Relaxed surfaces of GeBr2Sb2 (P-3m1)

Miller indices refer to the conventional cell with roughly a = 4.1 Å, c = 11.1 Å. A slab's termination, or an adsorbate's site, needn't be the most stable one. Unless it was free, the lattice is the bulk crystal's, which may come from another functional.

A (0001) slab (2 Br, 1 Ge and 2 Sb atoms), relaxed in r2SCAN+rVV10 with the first atom held:
5
Lattice="4.0501 0 0 -2.025 3.5075 0 0 0 22.355" pbc="T T F"
Br 2.025 1.169 12.043
Sb 2.025 1.169 7.134
Sb 0 2.338 8.762
Ge 0 0 13.633
Br 0 2.338 15.216

A (10-13) slab (24 Br, 12 Ge and 24 Sb atoms), relaxed in r2SCAN+rVV10 with the first 26 atoms held:
60
Lattice="8.1002 0 0 2.025 15.4762 0 0 0 29.9629" pbc="T T F"
Sb 2.025 12.68 12.284
Sb 6.075 12.68 12.284
Ge 2.025 5.937 12.409
Ge 6.075 5.937 12.409
Sb 4.05 14.67 12.535
Sb 8.1 14.67 12.535
Br 2.025 3.184 13.046
Br 6.075 3.184 13.046
Br 4.05 6.305 14.345
Br 8.1 6.305 14.345
Sb 4.05 10.295 14.856
Sb 8.1 10.295 14.856
Ge 4.05 3.552 14.981
Ge 8.1 3.552 14.981
Sb 2.025 12.285 15.107
Sb 6.075 12.285 15.107
Br 4.05 0.8 15.618
Br 8.1 0.8 15.618
Br 2.025 3.92 16.917
Br 6.075 3.92 16.917
Sb 2.025 7.911 17.428
Sb 6.075 7.911 17.428
Ge 2.025 1.167 17.553
Ge 6.075 1.167 17.553
Sb 4.05 9.901 17.679
Sb 8.1 9.901 17.679
Sb 4.755 2.645 7.52
Sb 7.406 2.634 7.517
Ge 6.056 10.6 7.568
Br 5.988 8.04 7.761
Br 2.086 7.799 7.991
Br 4.14 11.036 9.08
Br 7.912 10.96 9.21
Ge 3.844 8.254 9.697
Sb 8.095 15.079 9.733
Sb 4.058 15.232 9.672
Ge 8.082 8.263 9.937
Sb 4.145 1.635 10.123
Sb 8.01 1.622 10.122
Br 4.011 5.546 10.458
Br 8.115 5.499 10.503
Br 1.932 8.741 11.715
Br 6.202 8.617 11.846
Br 7.974 13.964 18.117
Br 4.143 13.84 18.248
Br 4.035 1.606 19.46
Br 8.139 1.559 19.505
Sb 4.14 5.483 19.841
Sb 8.006 5.469 19.839
Ge 6.094 14.318 20.026
Sb 6.08 7.502 20.23
Sb 2.017 7.349 20.291
Ge 2.232 14.327 20.266
Br 6.263 11.621 20.753
Br 1.935 11.545 20.883
Br 3.989 14.781 21.972
Br 8.187 14.541 22.202
Sb 4.744 4.47 22.446
Sb 7.396 4.459 22.443
Ge 8.12 11.981 22.395

A (11-23) slab (28 Br, 14 Ge and 28 Sb atoms), relaxed in r2SCAN+rVV10 with the first 28 atoms held:
70
Lattice="14.0299 0 0 3.5075 12.8723 0 0 0 26.7773" pbc="T T F"
Sb 1.169 3.328 11.219
Sb 8.184 3.328 11.219
Br 5.846 12.359 11.459
Br 12.861 12.359 11.459
Br 4.677 8.607 11.748
Br 11.692 8.607 11.748
Sb 5.846 4.765 11.988
Sb 12.861 4.765 11.988
Ge 7.015 10.005 12.496
Ge 14.03 10.005 12.496
Sb 4.677 2.373 13.004
Sb 11.692 2.373 13.004
Br 9.353 11.403 13.244
Br 16.368 11.403 13.244
Br 8.184 7.651 13.533
Br 15.199 7.651 13.533
Sb 2.338 3.81 13.773
Sb 9.353 3.81 13.773
Ge 3.507 9.049 14.281
Ge 10.522 9.049 14.281
Sb 1.169 1.417 14.789
Sb 8.184 1.417 14.789
Br 5.846 10.448 15.03
Br 12.861 10.448 15.03
Br 4.677 6.696 15.318
Br 11.692 6.696 15.318
Sb 5.846 2.854 15.559
Sb 12.861 2.854 15.559
Sb 7.237 4.325 7.586
Sb 14.192 4.269 7.557
Ge 13.918 0.432 7.656
Br 3.967 10.871 7.863
Br 9.214 1.219 8.059
Br 2.249 1.274 8.146
Br 11.593 10.484 8.281
Sb 6.187 6.731 8.643
Sb 13.186 6.694 8.602
Ge 13.592 12.038 8.892
Ge 6.94 11.969 9.141
Sb 4.898 4.305 9.326
Sb 11.861 4.301 9.341
Sb 1.734 5.591 9.514
Br 5.509 0.351 9.608
Sb 8.755 5.638 9.587
Br 12.91 0.564 9.95
Br 8.294 9.457 10.064
Br 15.28 9.398 10.163
Ge 10.426 10.92 10.644
Ge 3.311 10.846 10.752
Ge 14.227 8.208 16.025
Ge 7.112 8.134 16.133
Br 16.287 9.657 16.614
Br 9.244 9.598 16.713
Br 15.15 5.619 16.827
Sb 5.275 0.544 17.19
Br 8.521 5.831 17.169
Sb 12.296 0.591 17.263
Sb 2.169 1.882 17.436
Sb 9.132 1.878 17.452
Ge 10.597 7.086 17.637
Ge 3.946 7.017 17.885
Sb 11.35 12.323 18.135
Sb 4.352 12.361 18.175
Br 5.945 8.571 18.496
Br 11.781 4.908 18.631
Br 4.816 4.963 18.719
Br 13.57 8.183 18.914
Ge 14.141 5.751 19.121
Sb 6.793 1.857 19.192
Sb 13.868 1.913 19.221

A (01-13) slab (12 Br, 6 Ge and 12 Sb atoms), relaxed in r2SCAN+rVV10:
30
Lattice="4.0501 0 0 -2.025 15.4762 0 0 0 29.1055" pbc="T T F"
Sb 2.025 6.316 7.371
Br 2.025 15.207 7.888
Ge 0 12.902 8.132
Br 2.025 11.168 8.336
Sb 0 5.115 8.922
Sb 0 7.895 9.669
Br 2.025 1.909 10.238
Ge 0 0.101 10.385
Br 0 13.358 10.6
Sb 2.025 7.506 11.692
Sb 2.025 10.281 12.313
Br 0 4.432 13.139
Ge 2.025 2.297 13.415
Br 0 0.483 13.591
Sb 0 9.909 14.291
Sb 0 12.721 14.814
Br 2.025 6.671 15.515
Ge 0 4.857 15.69
Br 2.025 2.722 15.967
Sb 2.025 12.349 16.792
Sb 2.025 15.124 17.413
Br 0 9.273 18.506
Ge 2.025 7.053 18.721
Br 0 5.245 18.867
Sb 0 14.736 19.437
Sb 2.025 2.039 20.184
Br 2.025 11.463 20.769
Ge 0 9.729 20.973
Br 2.025 7.423 21.217
Sb 0 0.838 21.735
